Relaxed structures from a DFT study of a Si dangling bond (backed by two Ge and one Si) near the interface of HfO2/SiO2 on Si0.75Ge0.25(001) strained to Si

They can include metastable forms and reference structures, such as a clean host or a free molecule. Learned potentials proposed many of the starting structures, and made any amorphous part.

A reaction's end (Ge22H5Hf33O130Si100, net moment 1 μB), relaxed in r2SCAN:
290
Lattice="10.8885 0 0 0 10.8885 0 1.0626 -0.3853 38.1647" pbc="T T T"
O 2.833 2.779 0.081
O 8.205 8.258 0.094
Si 4.042 3.873 0.219
Si 9.461 9.286 0.195
Si 1.597 1.748 0.326
Si 1.981 7.064 0.303
Si 4.067 9.387 0.292
Si 7.186 7.028 0.377
Si 7.447 1.727 0.495
Si 9.108 3.428 0.466
H 9.693 5.859 0.458
Ge 2.838 0.069 1.546
Si 0.222 8.142 1.508
Si 5.676 2.79 1.602
Si 3.059 5.51 1.641
Ge 8.489 5.48 1.556
Si 8.508 0.034 1.664
Ge 5.569 8.168 1.652
Ge 0.059 2.732 1.772
Si 4.293 1.4 2.945
Ge 1.538 4.219 2.992
Si 9.812 6.84 3.027
Si 1.516 9.534 2.964
Ge 7.008 9.6 2.988
Si 6.972 4.111 3.083
Si 4.321 6.798 3.123
Si 9.762 1.286 3.19
Si 5.61 0.056 4.374
Si 8.355 2.732 4.419
Ge 2.92 2.75 4.359
Si 2.905 8.209 4.372
Ge 8.384 8.174 4.396
Si 0.261 -0.045 4.479
Si 0.205 5.517 4.452
Si 5.683 5.471 4.485
Si 6.978 1.385 5.747
Si 1.585 1.376 5.809
Si 4.274 4.114 5.768
Si 9.734 4.106 5.789
Si 7.03 6.828 5.842
Si 1.571 6.863 5.767
Si 9.744 9.533 5.795
Si 4.281 9.559 5.769
Ge 8.357 0.024 7.143
Ge 5.611 2.725 7.143
Si 2.963 0.05 7.17
Si 0.209 2.74 7.166
Ge 2.922 5.489 7.159
Si 8.407 5.476 7.182
Si 5.648 8.203 7.172
Ge 11.069 8.152 7.183
Si 9.736 1.383 8.537
Si 1.55 4.114 8.546
Ge 6.995 4.124 8.547
Ge 1.568 9.575 8.55
Si 4.293 1.379 8.588
Si 4.314 6.83 8.556
Si 9.722 6.805 8.608
Si 7.008 9.546 8.561
Si 5.689 0.035 9.936
Si 11.035 0.01 9.918
Si 2.948 2.8 9.904
Si 8.358 8.193 9.947
Ge 8.355 2.708 9.959
Si 5.631 5.476 9.951
Si 11.098 5.452 9.952
Ge 2.958 8.182 9.965
Si 1.552 1.403 11.138
Si 9.702 4.12 11.291
Si 1.558 6.811 11.335
Si 6.984 6.837 11.295
Si 4.371 9.569 11.294
Si 6.998 1.347 11.403
Si 4.307 4.12 11.363
Si 9.692 9.55 11.359
Ge 2.956 0.112 12.515
Ge 11.054 2.664 12.553
Si 2.973 5.537 12.711
Ge 8.333 5.481 12.701
Si 11.091 8.184 12.689
Si 8.332 -0.02 12.806
Si 5.657 2.735 12.769
Ge 5.679 8.195 12.756
Ge 1.559 4.075 13.895
Si 1.642 9.599 13.881
Si 4.284 1.334 14.086
Si 9.765 1.322 14.073
Si 9.741 6.853 14.089
Si 6.981 4.106 14.167
Si 4.232 6.913 14.193
Ge 7.03 9.527 14.359
Si 2.636 2.503 15.241
Si 10.915 5.214 15.244
Si 0.541 0.177 15.307
Si 8.707 2.97 15.33
Si 3.252 8.77 15.361
Si 5.048 10.419 15.411
Si 5.835 5.758 15.456
Si 8.247 7.835 15.636
O 1.564 1.375 15.752
O 9.812 4.103 15.81
O 7.057 6.752 15.896
H 0.795 5.823 16.35
O 3.063 3.303 16.587
O 8.167 2.194 16.665
O 11.179 10.243 16.712
H 5.285 -0.037 16.819
O 2.464 8.644 16.83
O 5.111 5.405 16.875
O 8.892 8.074 17.133
Si 1.266 9.359 17.686
Si 2.588 3.377 18.131
O 6.465 3.543 18.058
Si 7.852 2.712 18.166
O 1.062 3.969 18.238
O 10.027 5.904 18.167
Si 5.308 4.65 18.282
Si 9.78 7.493 18.37
O 11.211 8.247 18.388
O 9.219 3.462 18.66
O 2.68 1.899 18.753
O 3.82 4.22 18.802
Si 10.497 4.483 18.814
O 1.954 10.262 18.839
O 7.448 1.491 19.121
O 5.944 5.575 19.451
Si 2.059 0.752 19.688
O 8.996 7.732 19.799
O 11.445 1.271 20.051
O 6.66 10.064 20.142
Si 7.525 0.54 20.413
O 10.723 4.727 20.386
O 9.12 0.248 20.604
O 2.92 0.56 21.038
Si 6.382 5.182 20.964
Si 10.383 1.025 21.218
O 7.826 4.523 21.236
Si 9.19 7.984 21.393
Hf 5.993 8.792 21.472
O 5.278 4.149 21.592
O 6.379 6.653 21.672
O 7.065 1.208 21.802
O 3.244 5.747 21.822
O 10.361 8.946 21.75
Hf 9.71 4.455 21.991
O 4.142 8.219 22.043
O 10.023 2.409 22.063
O 9.316 6.572 22.244
O 7.849 8.565 22.219
O 2.846 3.13 22.324
Si 3.883 4.354 22.349
O 1.543 7.686 22.31
O 11.038 0.272 22.498
Si 3.006 7.173 22.529
O 5.385 10.268 22.734
Hf 3.141 1.022 22.947
O 11.286 4.804 23.306
Hf 0.687 9.223 23.286
O 2.579 9.943 23.45
Hf 7.574 6.627 23.496
Hf 6.572 0.84 23.692
O 4.896 1.947 23.741
O 1.584 1.803 23.894
O 3.834 4.588 24.007
O 6.463 4.997 23.977
Hf 10.428 1.528 24.119
O 8.853 4.853 24.11
O 8.402 1.969 24.164
O 3.339 7.195 24.205
O 5.873 7.604 24.202
Hf 1.84 3.817 24.332
Hf 4.432 9.182 24.285
O 11.456 7.816 24.82
Hf 10.423 6.02 24.893
O 8.724 7.441 24.949
O 10.629 10.589 24.893
O 6.215 10.136 25.047
Hf 5.032 5.91 25.143
O 3.71 0.324 25.215
Hf 7.496 3.594 25.17
O 10.993 3.062 25.417
O 1.374 5.467 25.626
O 6.573 1.659 25.703
Hf 4.535 2.186 25.879
O 2.71 2.999 26.057
O 5.58 3.998 26.087
Hf 2.15 7.304 26.168
O 3.709 8.76 26.188
O 6.694 6.257 26.48
O 3.752 6.01 26.666
O 8.596 9.754 26.681
O 9.784 5.981 26.768
Hf 6.812 -0.26 26.913
Hf 8.292 7.571 26.943
Hf 10.515 10.406 26.947
O 1.448 0.762 27.007
O 1.273 9.105 27.026
O 7.99 3.742 27.061
Hf 3.013 10.46 27.061
O 9.917 1.438 27.187
Hf 0.932 2.701 27.314
O 4.684 0.875 27.509
O 6.485 8.801 27.71
Hf 6.503 4.9 28.049
O 1.937 6.888 28.228
O 9.966 7.929 28.18
O 7.259 1.117 28.346
O 10.382 3.898 28.36
Hf 8.869 2.479 28.532
O 2.233 3.774 28.477
O 4.897 3.653 28.609
Hf 3.371 5.455 28.651
O 8.017 6.155 28.706
Hf 9.949 5.839 28.91
O 5.217 6.372 29.003
O 2.763 9.706 29.022
O 10.612 10.319 29.031
Hf 0.827 8.496 29.135
Hf 5.589 1.864 29.359
O 0.914 1.853 29.505
Hf 5.756 8.312 29.541
O 7.292 3.454 29.557
O 5.402 10.47 29.814
O 3.719 1.493 30.05
O 11.062 6.921 30.272
O 9.268 1.864 30.428
Hf 2.346 2.954 30.359
O 2.893 5.097 30.537
O 7.375 8.185 30.514
Hf 10.891 0.474 30.741
Hf 3.599 10.347 30.674
O 9.532 4.649 30.898
O 4.393 8.454 31.04
O 0.912 9.346 31.043
O 5.844 2.487 31.391
Hf 7.921 3.229 31.547
O 1.939 0.842 31.757
O 1.044 3.67 31.817
Si 10.566 4.487 32.121
Si 7.702 8.392 32.082
O 3.494 3.365 32.224
O 7.06 4.917 32.207
Hf 11.157 7.854 32.298
O 9.871 0.08 32.432
O 2.384 7.197 32.418
O 9.164 7.834 32.354
O 7.451 9.942 32.443
Hf 2.504 5.169 32.616
Si 4.825 2.586 32.666
O 7.798 1.694 32.785
O 11.225 5.798 32.785
O 6.491 7.58 32.9
O 3.206 9.822 32.851
O 4.254 1.102 33.038
Si 8.394 0.23 33.068
Si 2.741 0.46 33.144
O 4.717 5.929 33.084
Hf 4.048 7.936 33.112
O 9.738 3.576 33.222
Si 6.367 5.925 33.227
O 5.434 3.308 33.997
O 11.195 8.716 34.084
O 1.919 0.762 34.463
O 2.446 5.172 34.578
O 7.188 5.821 34.634
O 8.237 0.031 34.688
Si 9.963 3.409 34.883
O 3.421 7.588 34.972
O 11.5 2.87 35.197
O 8.786 2.459 35.423
O 9.614 4.88 35.443
O 9.268 7.446 35.383
O 3.478 2.53 35.475
Si 5.104 2.786 35.524
Si 10.762 8.124 35.514
Si 1.947 1.948 35.579
Si 8.479 6.048 35.604
Si 2.443 6.426 35.597
Si 7.786 1.201 35.707
O 6.178 1.55 35.659
O 11.823 6.957 35.864
O 5.437 3.782 36.775
O 10.832 9.196 36.765
O 1.853 1.261 37.044
O 2.845 5.86 37.071
O 7.835 6.009 37.095
O 8.083 0.701 37.207
H 5.791 9.559 37.248
H 10.662 3.423 37.297
O 3.998 7.92 37.987

A reaction's end (Ge22H5Hf33O130Si100, net moment 1 μB), relaxed in r2SCAN:
290
Lattice="10.8885 0 0 0 10.8885 0 1.0626 -0.3853 38.1647" pbc="T T T"
O 2.908 2.708 0.036
O 8.313 8.138 0.133
Si 4.061 3.855 0.215
Si 9.483 9.269 0.2
Si 1.609 1.766 0.305
Si 2 7.044 0.301
Si 4.051 9.409 0.295
Si 7.191 6.998 0.401
Si 7.426 1.746 0.486
Si 8.992 3.538 0.452
H 0.382 4.345 0.737
Si 0.243 8.127 1.499
Ge 2.79 0.063 1.561
Si 8.538 0.065 1.631
Si 5.653 2.761 1.633
Ge 0.128 2.954 1.636
Si 3.078 5.493 1.646
Ge 5.592 8.215 1.636
Ge 8.266 5.384 1.732
Si 9.814 6.762 2.948
Si 4.28 1.359 2.96
Si 1.5 9.518 2.98
Ge 7.053 9.618 2.979
Si 9.785 1.373 3.131
Si 6.897 4.09 3.146
Ge 1.638 4.202 3.09
Si 4.342 6.818 3.102
Ge 8.421 8.144 4.348
Si 0.247 -0.006 4.445
Si 5.629 0.036 4.375
Ge 2.965 2.703 4.429
Si 8.351 2.732 4.423
Si 0.213 5.507 4.446
Si 2.911 8.203 4.37
Si 5.644 5.483 4.519
Si 1.583 1.352 5.83
Si 6.987 1.374 5.751
Si 4.276 4.114 5.815
Si 9.742 4.099 5.788
Si 7.048 6.829 5.828
Si 1.57 6.863 5.764
Si 4.293 9.546 5.77
Si 9.746 9.537 5.76
Ge 8.358 0.004 7.136
Si 2.973 0.033 7.178
Si 0.21 2.732 7.171
Ge 5.635 2.724 7.159
Ge 2.904 5.487 7.173
Si 8.417 5.476 7.179
Si 5.662 8.194 7.169
Ge 11.075 8.168 7.169
Si 9.738 1.368 8.533
Si 4.3 1.374 8.588
Si 1.545 4.106 8.558
Ge 7.015 4.123 8.557
Si 4.322 6.82 8.553
Si 9.73 6.81 8.599
Si 7.012 9.538 8.564
Ge 1.579 9.565 8.558
Si 5.694 0.03 9.938
Si 11.043 0.004 9.919
Si 2.954 2.794 9.906
Si 8.365 8.188 9.947
Ge 8.367 2.698 9.963
Si 5.638 5.47 9.953
Si 11.097 5.453 9.953
Ge 2.968 8.171 9.968
Si 1.558 1.399 11.14
Si 9.708 4.116 11.294
Si 1.565 6.804 11.336
Si 6.99 6.833 11.295
Si 4.377 9.564 11.296
Si 7.004 1.342 11.405
Si 4.314 4.114 11.365
Si 9.699 9.545 11.36
Ge 2.961 0.107 12.517
Ge 11.062 2.662 12.556
Si 2.979 5.531 12.713
Ge 8.336 5.475 12.701
Si 11.098 8.179 12.689
Si 8.339 -0.025 12.807
Si 5.663 2.73 12.771
Ge 5.685 8.192 12.757
Ge 1.567 4.071 13.899
Si 1.647 9.595 13.883
Si 4.29 1.329 14.088
Si 9.771 1.319 14.074
Si 9.745 6.848 14.088
Si 6.985 4.101 14.169
Si 4.238 6.91 14.193
Ge 7.036 9.523 14.361
Si 2.642 2.498 15.243
Si 10.92 5.21 15.244
Si 0.546 0.173 15.308
Si 8.711 2.967 15.33
Si 3.258 8.766 15.363
Si 5.054 10.414 15.413
Si 5.839 5.755 15.456
Si 8.253 7.831 15.635
O 1.571 1.37 15.754
O 9.818 4.099 15.811
O 7.063 6.747 15.897
H 0.799 5.822 16.349
O 3.069 3.299 16.59
O 8.172 2.191 16.666
O 11.183 10.238 16.712
H 5.291 -0.041 16.821
O 2.469 8.641 16.831
O 5.112 5.405 16.875
O 8.898 8.072 17.131
Si 1.27 9.356 17.686
Si 2.592 3.375 18.133
O 6.469 3.544 18.053
Si 7.854 2.711 18.166
O 1.065 3.967 18.239
O 10.03 5.902 18.166
Si 5.31 4.649 18.281
Si 9.784 7.491 18.369
O 11.216 8.244 18.39
O 9.222 3.461 18.66
O 2.683 1.898 18.756
O 3.823 4.219 18.802
Si 10.5 4.482 18.814
O 1.958 10.26 18.839
O 7.446 1.493 19.122
O 5.947 5.575 19.45
Si 2.06 0.75 19.689
O 8.998 7.731 19.797
O 0.557 1.269 20.049
O 6.659 10.065 20.141
Si 7.524 0.54 20.412
O 10.725 4.728 20.385
O 9.119 0.249 20.602
O 2.919 0.559 21.039
Si 6.382 5.183 20.964
Si 10.382 1.025 21.216
O 7.825 4.524 21.236
Si 9.19 7.984 21.391
Hf 5.992 8.793 21.471
O 5.277 4.15 21.59
O 6.378 6.654 21.67
O 10.36 8.948 21.748
O 7.065 1.207 21.802
O 3.243 5.748 21.82
Hf 9.71 4.456 21.99
O 4.141 8.221 22.04
O 10.023 2.409 22.06
O 9.316 6.573 22.243
O 7.849 8.565 22.217
O 2.845 3.131 22.322
Si 3.881 4.355 22.347
O 1.541 7.687 22.309
O 11.038 0.273 22.496
Si 3.005 7.175 22.527
O 5.384 10.269 22.734
Hf 3.14 1.024 22.948
O 11.285 4.806 23.305
Hf 0.686 9.225 23.285
O 2.577 9.944 23.449
Hf 7.574 6.628 23.493
Hf 6.571 0.841 23.692
O 4.895 1.949 23.741
O 1.583 1.805 23.893
O 3.832 4.59 24.005
O 6.462 4.999 23.975
Hf 10.427 1.53 24.117
O 8.852 4.855 24.109
O 8.4 1.972 24.163
O 3.338 7.197 24.203
O 5.871 7.606 24.199
Hf 1.838 3.819 24.331
Hf 4.431 9.184 24.284
O 11.454 7.818 24.818
Hf 10.422 6.023 24.892
O 8.723 7.443 24.947
O 10.626 10.591 24.891
O 6.212 10.138 25.048
Hf 5.03 5.913 25.14
O 3.708 0.327 25.213
Hf 7.494 3.596 25.168
O 10.99 3.064 25.415
O 1.372 5.47 25.625
O 6.572 1.661 25.702
Hf 4.534 2.189 25.877
O 2.709 3.001 26.056
O 5.579 4.001 26.085
Hf 2.147 7.306 26.167
O 3.707 8.762 26.186
O 6.691 6.261 26.478
O 3.751 6.013 26.664
O 8.593 9.758 26.68
O 9.782 5.984 26.766
Hf 6.809 -0.256 26.913
Hf 8.289 7.575 26.941
Hf 10.512 10.409 26.945
O 1.446 0.765 27.004
O 1.27 9.108 27.025
O 7.988 3.745 27.06
Hf 3.01 10.463 27.059
O 9.914 1.442 27.187
Hf 0.929 2.704 27.312
O 4.682 0.878 27.507
O 6.483 8.803 27.71
Hf 6.5 4.903 28.045
O 1.935 6.892 28.227
O 9.963 7.933 28.178
O 7.257 1.122 28.346
O 10.38 3.902 28.358
Hf 8.867 2.483 28.532
O 2.231 3.777 28.474
O 4.895 3.656 28.605
Hf 3.368 5.458 28.648
O 8.013 6.159 28.703
Hf 9.945 5.842 28.907
O 5.214 6.374 29.002
O 2.759 9.71 29.021
O 10.609 10.322 29.029
Hf 0.823 8.499 29.134
Hf 5.588 1.87 29.357
O 0.911 1.855 29.501
Hf 5.753 8.314 29.54
O 7.289 3.458 29.556
O 5.401 10.472 29.811
O 3.719 1.497 30.047
O 11.058 6.924 30.27
O 9.265 1.868 30.427
Hf 2.343 2.956 30.355
O 2.891 5.099 30.534
O 7.371 8.184 30.515
Hf 10.887 0.477 30.739
Hf 3.598 10.352 30.671
O 9.525 4.652 30.894
O 4.389 8.457 31.038
O 0.904 9.349 31.042
O 5.838 2.499 31.389
Hf 7.916 3.233 31.547
O 1.938 0.846 31.748
O 1.04 3.674 31.809
Si 10.561 4.487 32.115
Si 7.696 8.392 32.084
O 3.487 3.369 32.223
O 7.062 4.921 32.224
Hf 11.149 7.855 32.296
O 9.867 0.082 32.43
O 2.377 7.201 32.411
O 9.157 7.834 32.357
O 7.446 9.943 32.442
Hf 2.498 5.173 32.611
Si 4.821 2.595 32.665
O 7.789 1.694 32.78
O 11.217 5.799 32.78
O 3.202 9.829 32.849
O 6.484 7.582 32.902
O 4.254 1.109 33.034
Si 8.39 0.232 33.065
Si 2.74 0.469 33.137
O 4.709 5.934 33.085
Hf 4.039 7.941 33.108
O 9.737 3.567 33.211
Si 6.358 5.929 33.236
O 5.428 3.32 33.995
O 11.188 8.705 34.088
O 1.911 0.781 34.449
O 2.431 5.182 34.572
O 8.232 0.037 34.686
O 7.163 5.834 34.653
Si 9.953 3.411 34.874
O 3.404 7.599 34.967
O 11.487 2.876 35.209
O 8.772 2.467 35.418
O 9.604 4.891 35.41
O 9.251 7.452 35.393
O 3.469 2.553 35.468
Si 5.098 2.797 35.522
Si 10.75 8.119 35.518
O 6.164 1.553 35.643
Si 1.942 1.96 35.573
Si 8.468 6.049 35.609
Si 2.434 6.433 35.595
Si 7.771 1.208 35.699
O 11.813 6.955 35.882
O 5.452 3.789 36.773
O 10.811 9.195 36.767
O 1.862 1.251 37.028
O 2.86 5.861 37.059
O 7.856 5.984 37.113
O 8.056 0.714 37.204
H 5.75 9.603 37.248
H 10.533 3.572 37.291
O 4.021 7.9 37.996

A reaction's end (Ge22H5Hf33O130Si100, net moment 1 μB), relaxed in r2SCAN:
290
Lattice="10.8885 0 0 0 10.8885 0 1.0626 -0.3853 38.1647" pbc="T T T"
O 2.833 2.758 0.084
O 8.308 8.122 0.137
Si 4.042 3.851 0.232
Si 9.476 9.254 0.209
Si 1.598 1.727 0.336
Si 2.025 7.076 0.288
Si 4.084 9.414 0.307
Si 7.187 6.982 0.41
Si 7.445 1.736 0.511
Si 9.046 3.494 0.492
Si 0.249 8.125 1.5
Si 8.502 0.017 1.648
Ge 2.817 0.052 1.571
Si 5.645 2.749 1.625
Si 3.065 5.504 1.636
Ge 5.582 8.18 1.65
Ge 10.93 2.759 1.723
Ge 8.267 5.357 1.727
Si 9.793 6.766 2.947
Si 4.271 1.368 2.965
Ge 1.534 4.207 2.98
Si 1.504 9.51 2.981
Ge 7.012 9.598 2.993
Si 6.891 4.068 3.14
Si 4.322 6.799 3.117
Si 9.752 1.295 3.158
Si 5.601 0.033 4.386
Ge 2.902 2.734 4.362
Si 8.333 2.703 4.425
Si 0.184 5.496 4.431
Ge 8.394 8.135 4.352
Si 2.897 8.19 4.377
Si 5.631 5.461 4.52
Si 0.239 10.84 4.466
Si 1.567 1.359 5.807
Si 6.966 1.36 5.759
Si 4.235 4.099 5.789
Si 9.719 4.085 5.779
Si 1.549 6.842 5.756
Si 7.027 6.814 5.828
Si 4.272 9.538 5.776
Si 9.727 9.509 5.773
Ge 8.342 -0.009 7.139
Ge 5.595 2.71 7.145
Si 2.95 0.035 7.168
Si 11.08 2.723 7.163
Ge 2.887 5.474 7.168
Si 8.396 5.46 7.175
Ge 11.055 8.14 7.171
Si 5.644 8.183 7.169
Si 9.721 1.36 8.529
Ge 6.983 4.111 8.543
Si 4.301 6.811 8.549
Ge 1.555 9.559 8.545
Si 4.278 1.363 8.588
Si 1.526 4.095 8.553
Si 9.709 6.791 8.601
Si 6.994 9.526 8.566
Si 5.676 0.02 9.936
Si 11.023 -0.006 9.914
Si 2.933 2.785 9.904
Si 5.617 5.46 9.948
Si 8.347 8.175 9.947
Ge 8.342 2.69 9.952
Si 11.08 5.44 9.953
Ge 2.948 8.168 9.959
Si 1.539 1.387 11.137
Si 9.686 4.104 11.289
Si 1.547 6.798 11.331
Si 6.97 6.821 11.293
Si 4.358 9.554 11.293
Si 6.986 1.334 11.401
Si 4.295 4.105 11.361
Si 9.681 9.535 11.356
Ge 2.943 0.098 12.514
Ge 11.042 2.651 12.55
Si 2.962 5.525 12.708
Ge 8.319 5.466 12.699
Si 11.082 8.172 12.686
Si 8.322 -0.033 12.803
Si 5.646 2.722 12.767
Ge 5.668 8.182 12.754
Ge 1.549 4.063 13.891
Si 1.631 9.587 13.883
Si 4.273 1.321 14.083
Si 9.755 1.31 14.072
Si 9.73 6.84 14.083
Si 6.969 4.093 14.168
Si 4.222 6.901 14.192
Ge 7.02 9.514 14.356
Si 2.628 2.494 15.238
Si 10.905 5.203 15.239
Si 0.532 0.168 15.308
Si 8.698 2.96 15.327
Si 3.244 8.759 15.361
Si 5.04 10.408 15.408
Si 5.826 5.749 15.455
Si 8.24 7.823 15.632
O 1.555 1.368 15.752
O 9.803 4.093 15.807
O 7.051 6.74 15.895
H 0.786 5.813 16.344
O 3.059 3.296 16.582
O 8.164 2.185 16.666
O 11.174 10.237 16.715
H 5.277 -0.048 16.816
O 2.459 8.639 16.832
O 5.102 5.402 16.877
O 8.888 8.064 17.129
Si 1.262 9.354 17.687
Si 2.588 3.37 18.127
O 6.469 3.547 18.055
Si 7.852 2.709 18.165
O 1.063 3.964 18.238
O 10.023 5.898 18.166
Si 5.306 4.647 18.282
Si 9.776 7.487 18.367
O 11.207 8.24 18.388
O 2.68 1.891 18.747
O 9.222 3.455 18.66
O 3.82 4.21 18.801
Si 10.497 4.478 18.812
O 1.949 10.255 18.843
O 7.442 1.492 19.122
O 5.941 5.574 19.452
Si 2.058 0.748 19.687
O 8.994 7.729 19.797
O 0.558 1.273 20.051
O 6.662 10.065 20.142
Si 7.526 0.542 20.412
O 10.725 4.726 20.384
O 9.121 0.252 20.602
O 2.92 0.562 21.037
Si 6.384 5.184 20.964
Si 10.383 1.028 21.217
O 7.829 4.527 21.235
Si 9.193 7.986 21.39
Hf 5.996 8.794 21.472
O 5.283 4.151 21.595
O 6.382 6.656 21.671
O 10.364 8.948 21.744
O 7.068 1.211 21.802
O 3.249 5.75 21.823
Hf 9.713 4.458 21.99
O 4.145 8.224 22.043
O 10.025 2.412 22.062
O 9.32 6.575 22.243
O 7.854 8.567 22.219
O 2.849 3.135 22.325
O 1.546 7.689 22.31
Si 3.887 4.358 22.35
O 11.038 0.275 22.497
Si 3.01 7.178 22.529
O 5.388 10.272 22.733
Hf 3.143 1.027 22.946
O 11.289 4.809 23.305
Hf 0.689 9.227 23.283
O 2.58 9.948 23.449
Hf 7.579 6.631 23.495
Hf 6.574 0.846 23.69
O 4.899 1.953 23.739
O 1.587 1.808 23.893
O 3.838 4.593 24.009
O 6.467 5.002 23.978
Hf 10.431 1.534 24.118
O 8.857 4.858 24.112
O 8.405 1.976 24.164
O 3.343 7.2 24.204
O 5.877 7.61 24.201
Hf 1.843 3.822 24.331
Hf 4.435 9.187 24.283
O 11.458 7.821 24.818
Hf 10.427 6.025 24.894
O 8.728 7.446 24.949
O 10.633 10.595 24.892
O 6.218 10.143 25.046
Hf 5.037 5.917 25.142
O 3.713 0.331 25.211
Hf 7.5 3.6 25.171
O 10.996 3.069 25.417
O 1.378 5.474 25.625
O 6.577 1.666 25.701
Hf 4.538 2.194 25.875
O 2.713 3.005 26.057
O 5.584 4.005 26.09
Hf 2.153 7.312 26.167
O 3.712 8.767 26.186
O 6.699 6.266 26.483
O 3.757 6.018 26.665
O 8.602 9.762 26.681
O 9.79 5.989 26.771
Hf 6.818 -0.248 26.909
Hf 8.298 7.579 26.943
Hf 10.52 10.415 26.947
O 1.452 0.771 27.007
O 1.277 9.114 27.024
O 7.993 3.751 27.063
Hf 3.017 10.47 27.057
O 9.921 1.447 27.187
Hf 0.936 2.71 27.316
O 4.687 0.886 27.506
O 6.489 8.813 27.707
Hf 6.509 4.91 28.052
O 1.942 6.898 28.226
O 9.971 7.936 28.182
O 7.262 1.128 28.344
O 10.385 3.908 28.366
Hf 8.873 2.487 28.533
O 2.238 3.785 28.476
O 4.904 3.668 28.617
Hf 3.379 5.465 28.648
O 8.023 6.162 28.712
Hf 9.956 5.849 28.913
O 5.222 6.387 29.003
O 2.768 9.717 29.018
O 10.617 10.327 29.03
Hf 0.833 8.505 29.134
Hf 5.596 1.874 29.362
O 0.917 1.866 29.504
Hf 5.763 8.328 29.537
O 7.299 3.464 29.561
O 5.405 10.488 29.814
O 3.723 1.508 30.047
O 11.069 6.931 30.274
O 9.271 1.868 30.427
Hf 2.35 2.968 30.36
O 2.892 5.114 30.532
O 7.382 8.206 30.512
Hf 10.896 0.484 30.739
Hf 3.598 10.366 30.67
O 9.545 4.644 30.929
O 4.399 8.473 31.032
O 0.923 9.357 31.04
O 5.855 2.488 31.398
Hf 7.931 3.236 31.548
O 1.946 0.856 31.748
O 1.062 3.681 31.832
Si 7.715 8.406 32.081
O 3.514 3.386 32.213
Si 10.582 4.491 32.151
O 7.072 4.921 32.218
O 9.174 7.842 32.347
Hf 11.168 7.866 32.298
O 9.884 0.091 32.434
O 2.398 7.216 32.419
O 7.465 9.955 32.451
Hf 2.523 5.187 32.611
Si 4.834 2.599 32.671
O 7.818 1.708 32.794
O 11.242 5.814 32.793
O 3.209 9.841 32.849
O 6.506 7.59 32.899
O 4.252 1.121 33.045
Si 8.41 0.242 33.077
Si 2.74 0.479 33.142
O 4.732 5.945 33.074
Hf 4.073 7.958 33.093
Si 6.38 5.936 33.232
O 9.78 3.583 33.269
O 5.433 3.317 34.009
O 11.181 8.744 34.079
O 1.897 0.8 34.444
O 2.48 5.195 34.572
O 7.2 5.832 34.64
O 8.252 0.042 34.697
Si 9.974 3.414 34.932
O 3.471 7.622 34.959
O 11.496 2.881 35.316
O 8.778 2.471 35.437
O 9.286 7.438 35.395
O 3.478 2.531 35.491
Si 5.105 2.782 35.533
O 9.622 4.883 35.494
Si 10.77 8.138 35.508
Si 1.951 1.94 35.608
Si 8.483 6.049 35.626
Si 2.497 6.46 35.576
Si 7.787 1.207 35.718
O 6.177 1.543 35.653
O 11.876 7.001 35.829
O 5.446 3.766 36.791
O 10.814 9.188 36.777
O 1.888 1.192 37.043
O 2.91 5.892 37.042
O 7.828 6.008 37.111
O 8.078 0.717 37.221
H 5.807 9.616 37.276
H 11.331 5.662 37.401
H 11.273 5.249 38.017
O 4.033 7.938 37.982
